Relaxed structures from a DFT study of C on As's site at the Ga core of the 30° Shockley partial in GaAs (F-43m)

They can include metastable forms and reference structures, such as a clean host or a free molecule. Learned potentials proposed many of the starting structures, and made any amorphous part.

The defect in the dipole's cell (As287CGa288), relaxed in r2SCAN:
576
Lattice="21.4436 -19.6645 0.9696 20.3312 19.6645 -0.8532 0 0 16.0337" pbc="T T T"
As 12.494 9.412 -0.361
As 17.202 6.135 -0.184
Ga 19.526 6.941 -0.151
Ga 26.528 6.927 -0.167
As 19.495 9.395 -0.165
As 26.441 9.376 -0.202
Ga 14.829 10.221 -0.234
Ga 21.815 10.203 -0.158
Ga 28.756 10.162 -0.248
As 14.853 12.684 -0.206
Ga 24.123 13.469 -0.152
As 21.924 2.854 -0.068
Ga 17.264 3.683 -0.117
Ga 24.234 3.672 -0.09
As 24.199 6.123 -0.135
As 21.81 12.66 -0.126
Ga 17.187 13.491 -0.136
As 24.14 15.926 -0.079
Ga 22.032 0.402 0.05
As 17.249 15.948 -0.048
Ga 19.581 16.778 -0.023
As 12.969 -0.46 0.143
Ga 15.214 0.413 0.055
Ga 26.861 -2.852 0.238
Ga 12.987 -2.924 0.29
As 29.292 -6.931 0.402
As 31.637 -3.576 0.396
Ga 10.732 -6.318 0.474
Ga 31.62 -6.059 0.496
As 10.758 -3.905 0.477
As 8.406 -7.052 0.609
Ga 6.105 -2.909 0.717
Ga 33.985 -2.779 0.863
As 6.141 -0.432 0.857
Ga 3.903 0.44 0.965
As 41.22 -0.422 1.099
Ga 38.928 0.416 1.163
As 4.217 2.884 1.202
As 34.132 -0.329 1.283
Ga 6.579 3.687 1.265
As 6.633 6.146 1.369
Ga 34.468 3.778 1.498
As 34.437 6.208 1.613
Ga 8.979 6.933 1.556
Ga 11.327 10.26 1.617
As 11.427 2.81 1.683
As 32.159 3.088 1.733
As 13.691 6.134 1.721
As 29.918 9.342 1.734
As 9.583 -0.625 1.763
Ga 13.743 3.676 1.798
As 27.715 6.14 1.833
Ga 16.021 6.948 1.805
As 16.002 9.406 1.783
As 22.971 9.386 1.842
Ga 18.33 10.214 1.836
Ga 25.286 10.19 1.812
As 25.269 12.645 1.833
As 18.436 2.858 1.912
As 25.396 2.858 1.917
Ga 20.751 3.671 1.922
Ga 27.694 3.692 1.874
As 20.691 6.124 1.861
Ga 23.01 6.932 1.854
As 18.341 12.672 1.871
Ga 20.663 13.486 1.889
As 30.048 -0.386 1.96
Ga 25.53 0.41 2.016
Ga 30.099 6.868 2.011
As 20.711 15.943 1.974
Ga 23.028 16.772 1.954
As 16.278 -0.417 2.115
As 23.226 -0.417 2.052
Ga 11.765 0.395 2.076
Ga 18.576 0.408 2.071
As 18.721 -16.786 2.209
Ga 21.032 -15.956 2.173
As 21.043 -3.685 2.192
Ga 16.407 -2.872 2.219
Ga 23.357 -2.868 2.194
As 21.094 -13.501 2.254
Ga 16.423 -12.674 2.342
Ga 23.416 -12.683 2.262
As 16.485 -10.226 2.341
As 23.445 -10.226 2.291
Ga 18.794 -9.411 2.295
Ga 25.77 -9.41 2.333
As 18.782 -6.957 2.277
As 25.767 -6.952 2.307
Ga 21.095 -6.139 2.26
As 14.116 -3.71 2.309
As 28.055 -3.668 2.285
Ga 30.373 -2.799 2.323
Ga 14.151 -6.168 2.357
Ga 28.092 -6.125 2.379
Ga 9.558 -3.015 2.407
Ga 32.146 0.734 2.385
As 30.447 -10.254 2.484
Ga 11.864 -9.454 2.49
As 11.861 -7.008 2.499
As 32.79 -6.927 2.535
Ga 7.243 -6.215 2.613
As 7.254 -3.766 2.666
Ga 7.494 0.411 2.745
Ga 35.13 -6.134 2.754
As 35.181 -3.672 2.843
Ga 37.539 -2.882 2.933
As 2.831 -0.426 2.974
Ga 0.547 0.421 3.035
As 37.772 -0.428 3.146
Ga 35.489 0.392 3.246
As 7.794 2.827 3.258
As 35.597 2.874 3.459
Ga 10.169 3.588 3.608
As 10.162 6.075 3.594
Ga 32.986 6.867 3.595
As 12.494 9.41 3.649
Ga 31.095 4.22 3.69
C 31.057 6.237 3.673
Ga 12.493 6.934 3.699
Ga 28.767 10.211 3.717
As 14.928 2.856 3.846
As 28.918 2.939 3.845
As 17.195 6.129 3.826
Ga 26.49 6.923 3.805
As 19.494 9.395 3.842
As 26.452 9.385 3.796
Ga 14.826 10.227 3.774
Ga 21.815 10.206 3.849
As 14.844 12.692 3.802
As 21.921 2.852 3.936
Ga 17.256 3.673 3.896
Ga 24.227 3.67 3.911
As 24.172 6.123 3.857
Ga 19.521 6.939 3.858
As 21.821 12.665 3.881
Ga 17.178 13.492 3.877
Ga 24.137 13.481 3.854
As 24.183 15.943 3.927
Ga 22.062 0.401 4.044
Ga 28.945 0.45 3.982
As 17.231 15.95 3.97
Ga 19.56 16.776 3.99
As 19.765 -0.422 4.065
As 26.658 -0.39 4.061
Ga 15.057 0.41 4.088
As 22.178 -16.782 4.171
Ga 17.559 -15.96 4.227
Ga 24.508 -15.952 4.182
As 17.57 -3.704 4.219
As 24.541 -3.677 4.221
Ga 19.872 -2.877 4.186
As 12.733 -0.436 4.198
As 17.618 -13.503 4.301
As 24.577 -13.496 4.269
Ga 19.929 -12.682 4.264
Ga 26.911 -12.683 4.332
As 19.958 -10.225 4.294
Ga 22.276 -9.408 4.291
As 15.306 -7.002 4.343
As 22.266 -6.951 4.272
Ga 17.61 -6.164 4.282
Ga 24.588 -6.134 4.296
Ga 12.94 -2.887 4.301
Ga 26.862 -2.84 4.254
As 13.001 -10.33 4.443
As 26.947 -10.221 4.351
Ga 15.296 -9.467 4.354
As 29.297 -6.928 4.409
As 31.656 -3.573 4.398
Ga 29.282 -9.402 4.46
Ga 10.673 -6.147 4.488
Ga 31.627 -6.057 4.501
As 10.638 -3.665 4.5
As 8.389 -7.003 4.603
Ga 6.174 -2.91 4.72
As 6.416 -0.443 4.816
Ga 34.028 -2.817 4.853
Ga 4.09 0.414 4.936
Ga 32.232 0.729 4.862
As 41.146 -0.423 5.126
Ga 38.856 0.42 5.201
As 4.246 2.873 5.2
As 34.346 -0.396 5.273
Ga 6.594 3.678 5.259
As 6.643 6.14 5.365
Ga 30.112 6.869 5.361
Ga 34.491 3.773 5.491
As 34.449 6.206 5.494
As 32.185 3.068 5.583
Ga 8.984 6.933 5.558
Ga 11.327 10.261 5.625
As 11.385 2.787 5.714
As 13.678 6.117 5.734
As 29.919 9.34 5.667
Ga 13.724 3.652 5.816
Ga 27.683 3.703 5.807
As 27.727 6.149 5.757
Ga 16.012 6.939 5.813
As 15.998 9.4 5.788
As 22.97 9.384 5.847
Ga 18.328 10.209 5.843
Ga 25.285 10.186 5.802
As 25.263 12.639 5.845
As 18.441 2.858 5.917
As 25.388 2.861 5.92
Ga 20.755 3.671 5.928
As 20.691 6.124 5.869
Ga 23.009 6.93 5.858
As 18.343 12.667 5.875
Ga 20.665 13.485 5.892
Ga 23.035 16.778 5.948
As 30.251 -0.326 5.956
Ga 18.595 0.408 6.042
Ga 25.491 0.411 6.047
As 20.717 15.943 5.971
As 16.303 -0.422 6.061
As 23.198 -0.419 6.075
As 18.705 -16.783 6.218
Ga 21.021 -15.954 6.183
As 21.039 -3.687 6.205
Ga 16.409 -2.877 6.21
Ga 23.352 -2.87 6.204
As 21.088 -13.498 6.261
Ga 16.432 -12.669 6.293
Ga 23.41 -12.675 6.271
As 16.487 -10.222 6.349
As 23.445 -10.219 6.298
Ga 18.796 -9.41 6.301
Ga 25.773 -9.402 6.343
As 18.781 -6.956 6.289
As 25.776 -6.942 6.315
Ga 14.156 -6.172 6.344
Ga 21.093 -6.141 6.269
As 14.119 -3.715 6.284
As 28.08 -3.647 6.289
Ga 30.404 -2.762 6.317
Ga 11.626 0.384 6.273
Ga 11.865 -9.455 6.422
As 11.864 -7.011 6.436
Ga 28.105 -6.111 6.384
As 30.449 -10.255 6.49
As 32.788 -6.927 6.545
Ga 7.237 -6.227 6.631
Ga 9.525 -3.013 6.625
As 7.228 -3.783 6.715
Ga 35.127 -6.136 6.772
As 35.17 -3.675 6.873
As 2.868 -0.418 6.912
Ga 7.351 0.432 6.947
Ga 37.522 -2.873 6.954
Ga 0.577 0.422 6.989
As 37.696 -0.413 7.2
As 9.516 -0.618 7.255
Ga 35.397 0.449 7.333
As 7.756 2.853 7.287
As 35.586 2.903 7.479
Ga 10.147 3.606 7.631
As 10.153 6.085 7.606
As 31.054 6.192 7.58
Ga 33.361 6.971 7.56
Ga 31.098 3.752 7.664
Ga 12.489 6.937 7.709
As 12.493 9.411 7.656
Ga 28.758 10.159 7.684
As 28.821 2.896 7.831
As 17.2 6.136 7.834
As 24.197 6.124 7.85
Ga 26.527 6.926 7.768
As 26.443 9.376 7.795
Ga 14.829 10.22 7.782
As 14.853 12.683 7.808
Ga 29 0.457 7.915
As 14.949 2.853 7.853
As 21.922 2.855 7.946
Ga 17.264 3.684 7.9
Ga 24.231 3.673 7.916
Ga 19.525 6.941 7.866
As 19.494 9.396 7.851
Ga 21.814 10.204 7.855
As 21.809 12.66 7.891
Ga 17.187 13.49 7.881
Ga 24.122 13.47 7.861
As 24.139 15.927 7.938
As 26.702 -0.404 8.035
As 17.25 15.947 7.967
Ga 19.581 16.778 7.994
As 19.727 -0.414 8.082
Ga 15.214 0.413 8.07
Ga 22.031 0.402 8.062
As 22.186 -16.782 8.169
Ga 17.561 -15.955 8.241
Ga 24.515 -15.955 8.179
As 17.561 -3.686 8.229
As 24.541 -3.682 8.226
Ga 19.866 -2.867 8.195
As 12.969 -0.46 8.159
As 17.595 -13.498 8.291
As 24.58 -13.499 8.268
Ga 19.915 -12.684 8.266
Ga 26.915 -12.693 8.333
As 19.957 -10.227 8.3
Ga 22.275 -9.41 8.299
As 22.267 -6.954 8.279
Ga 17.614 -6.142 8.291
Ga 24.589 -6.138 8.302
Ga 12.987 -2.924 8.304
Ga 26.862 -2.852 8.254
As 13.02 -10.233 8.437
As 26.947 -10.229 8.357
Ga 15.321 -9.419 8.362
As 15.309 -6.964 8.353
As 29.292 -6.932 8.417
As 31.641 -3.58 8.41
Ga 29.281 -9.407 8.466
Ga 10.732 -6.317 8.483
Ga 31.621 -6.062 8.511
As 10.757 -3.904 8.492
As 8.406 -7.055 8.593
Ga 6.104 -2.909 8.735
Ga 33.996 -2.803 8.877
As 6.14 -0.432 8.876
Ga 3.902 0.44 8.982
As 41.219 -0.421 9.114
Ga 38.927 0.415 9.175
As 4.215 2.884 9.219
As 34.16 -0.364 9.301
Ga 6.578 3.687 9.283
As 6.63 6.145 9.386
Ga 34.482 3.749 9.522
As 34.516 6.188 9.557
Ga 8.977 6.932 9.574
Ga 29.928 6.983 9.641
Ga 11.326 10.258 9.634
As 11.427 2.809 9.7
As 32.185 2.993 9.686
As 13.692 6.134 9.739
As 29.901 9.421 9.702
As 9.582 -0.627 9.782
Ga 13.744 3.676 9.816
As 27.638 6.13 9.799
Ga 16.023 6.949 9.824
As 16.003 9.407 9.801
Ga 25.29 10.188 9.811
As 25.272 12.642 9.845
As 18.439 2.86 9.928
As 25.39 2.856 9.928
Ga 20.754 3.673 9.938
Ga 27.692 3.676 9.861
As 20.702 6.126 9.874
Ga 23.025 6.931 9.857
As 22.975 9.385 9.854
Ga 18.331 10.213 9.853
As 18.341 12.671 9.889
Ga 20.664 13.485 9.907
As 30.039 -0.408 9.971
Ga 25.522 0.405 10.027
As 20.71 15.943 9.991
Ga 23.028 16.77 9.972
As 16.279 -0.414 10.131
As 23.22 -0.418 10.066
Ga 11.765 0.394 10.092
Ga 18.578 0.41 10.087
As 18.72 -16.785 10.221
Ga 21.031 -15.956 10.188
As 21.043 -3.685 10.208
Ga 16.409 -2.869 10.234
Ga 23.356 -2.87 10.209
As 21.085 -13.501 10.261
Ga 16.484 -12.672 10.328
Ga 23.41 -12.685 10.275
As 23.442 -10.228 10.306
Ga 18.802 -9.408 10.308
Ga 25.768 -9.414 10.349
As 18.786 -6.954 10.292
As 25.763 -6.957 10.323
Ga 21.098 -6.139 10.275
As 14.117 -3.706 10.324
As 28.05 -3.678 10.301
Ga 30.371 -2.818 10.337
As 16.495 -10.221 10.352
Ga 14.155 -6.162 10.369
Ga 28.09 -6.133 10.395
Ga 9.559 -3.018 10.423
Ga 32.164 0.657 10.398
As 30.446 -10.256 10.5
Ga 11.884 -9.452 10.476
As 11.864 -7.006 10.511
As 32.79 -6.93 10.552
Ga 7.251 -6.232 10.616
As 7.257 -3.779 10.678
Ga 35.133 -6.146 10.772
Ga 7.494 0.409 10.764
As 35.188 -3.688 10.861
Ga 37.543 -2.888 10.951
As 2.83 -0.427 10.991
Ga 0.545 0.421 11.052
As 37.786 -0.434 11.164
Ga 35.502 0.37 11.268
As 7.793 2.825 11.275
As 35.611 2.856 11.479
Ga 10.168 3.587 11.625
As 10.162 6.074 11.611
Ga 33.371 6.982 11.584
Ga 31.091 3.847 11.706
As 31.044 6.26 11.696
Ga 12.492 6.934 11.716
As 12.493 9.41 11.666
Ga 28.751 10.205 11.733
As 17.204 6.13 11.843
Ga 26.488 6.94 11.817
As 26.443 9.391 11.812
Ga 14.826 10.225 11.793
As 14.844 12.689 11.823
As 14.93 2.857 11.863
As 28.846 2.86 11.861
Ga 17.259 3.675 11.913
Ga 24.232 3.669 11.929
As 24.177 6.123 11.872
Ga 19.534 6.938 11.876
As 19.499 9.395 11.859
Ga 21.822 10.203 11.865
As 21.825 12.663 11.898
Ga 17.178 13.49 11.895
Ga 24.142 13.476 11.87
As 24.186 15.938 11.943
Ga 28.914 0.382 11.997
As 21.925 2.855 11.953
As 17.232 15.947 11.99
Ga 19.561 16.775 12.008
As 19.768 -0.416 12.082
As 26.627 -0.422 12.076
Ga 15.059 0.411 12.105
Ga 22.064 0.404 12.062
As 22.176 -16.781 12.188
Ga 17.57 -15.962 12.245
Ga 24.506 -15.953 12.199
As 17.577 -3.69 12.236
As 24.529 -3.691 12.237
Ga 19.879 -2.869 12.203
As 12.734 -0.436 12.215
As 17.628 -13.504 12.319
As 24.569 -13.497 12.286
Ga 19.937 -12.684 12.282
Ga 26.905 -12.684 12.349
As 19.958 -10.227 12.311
Ga 22.274 -9.411 12.308
As 22.262 -6.956 12.289
Ga 17.628 -6.144 12.298
Ga 24.583 -6.145 12.313
Ga 12.941 -2.887 12.317
Ga 26.848 -2.865 12.27
As 26.944 -10.223 12.368
Ga 15.345 -9.418 12.371
As 15.326 -6.967 12.359
As 29.295 -6.932 12.425
As 31.656 -3.581 12.417
As 13.048 -10.245 12.458
Ga 29.28 -9.405 12.477
Ga 10.677 -6.153 12.504
Ga 31.626 -6.063 12.517
As 10.639 -3.669 12.516
As 8.392 -7.009 12.618
Ga 6.179 -2.924 12.736
As 6.417 -0.452 12.833
Ga 34.036 -2.84 12.871
Ga 32.25 0.654 12.881
Ga 4.092 0.411 12.953
As 41.149 -0.423 13.145
Ga 38.86 0.419 13.222
As 4.246 2.87 13.216
As 34.376 -0.429 13.298
Ga 6.593 3.677 13.276
As 6.641 6.139 13.382
Ga 34.505 3.755 13.501
As 34.524 6.193 13.572
Ga 8.982 6.933 13.574
Ga 11.326 10.261 13.642
As 11.386 2.786 13.731
As 32.224 2.976 13.665
As 29.898 9.428 13.736
Ga 13.724 3.652 13.833
As 13.68 6.117 13.751
As 27.634 6.133 13.823
Ga 16.015 6.939 13.829
Ga 29.924 6.991 13.774
As 16 9.399 13.806
Ga 25.287 10.184 13.834
As 18.444 2.86 13.935
As 25.384 2.855 13.941
Ga 20.759 3.672 13.947
Ga 27.685 3.679 13.856
As 20.705 6.125 13.891
Ga 23.028 6.929 13.888
As 22.974 9.382 13.868
Ga 18.33 10.208 13.86
As 25.266 12.636 13.866
As 18.345 12.666 13.893
Ga 20.668 13.483 13.909
As 30.239 -0.349 13.968
As 20.719 15.942 13.988
Ga 23.037 16.776 13.964
As 16.305 -0.42 14.079
As 23.195 -0.422 14.094
Ga 18.597 0.41 14.061
Ga 25.487 0.403 14.068
As 18.707 -16.783 14.24
Ga 21.023 -15.953 14.203
As 21.039 -3.686 14.223
Ga 16.411 -2.874 14.229
Ga 23.351 -2.872 14.223
As 21.082 -13.498 14.287
Ga 16.49 -12.669 14.341
Ga 23.406 -12.677 14.292
As 23.443 -10.221 14.317
Ga 18.803 -9.407 14.322
As 18.784 -6.953 14.307
As 25.772 -6.947 14.332
Ga 21.096 -6.14 14.288
As 14.119 -3.711 14.303
As 28.072 -3.658 14.306
Ga 30.397 -2.78 14.336
Ga 11.626 0.383 14.289
As 16.497 -10.219 14.37
Ga 25.77 -9.406 14.361
Ga 14.16 -6.166 14.365
Ga 28.101 -6.119 14.402
As 30.448 -10.255 14.507
Ga 11.883 -9.455 14.469
As 11.867 -7.011 14.456
As 32.787 -6.927 14.564
Ga 9.526 -3.016 14.642
Ga 7.244 -6.244 14.66
As 7.232 -3.795 14.734
Ga 35.126 -6.138 14.795
As 35.168 -3.677 14.902
As 2.869 -0.42 14.929
Ga 37.52 -2.873 14.973
Ga 0.579 0.421 15.009
Ga 7.351 0.43 14.962
As 37.699 -0.414 15.222
As 9.517 -0.62 15.27
As 7.756 2.852 15.303
Ga 35.402 0.453 15.359
As 35.589 2.907 15.504
Ga 10.147 3.605 15.647
As 10.153 6.086 15.621
Ga 33.36 6.97 15.608
Ga 31.1 3.754 15.706
Ga 12.489 6.937 15.724
As 31.057 6.196 15.791
Ga 29.004 0.454 15.933
As 14.95 2.853 15.87
As 28.825 2.894 15.87
As 19.728 -0.414 16.101
As 26.704 -0.405 16.054
As 22.187 -16.783 16.188
Ga 24.517 -15.956 16.196
As 17.561 -3.686 16.247
As 24.541 -3.682 16.244
Ga 19.866 -2.867 16.214
Ga 17.563 -15.953 16.264
As 24.58 -13.5 16.286
Ga 19.917 -12.684 16.303
As 19.958 -10.227 16.323
Ga 22.275 -9.41 16.319
As 22.267 -6.954 16.298
Ga 17.614 -6.143 16.309
Ga 24.589 -6.137 16.32
As 17.599 -13.497 16.352
Ga 26.916 -12.693 16.351
As 26.947 -10.228 16.375
Ga 15.321 -9.419 16.383
As 15.309 -6.964 16.372
As 13.02 -10.234 16.478
Ga 29.28 -9.406 16.484
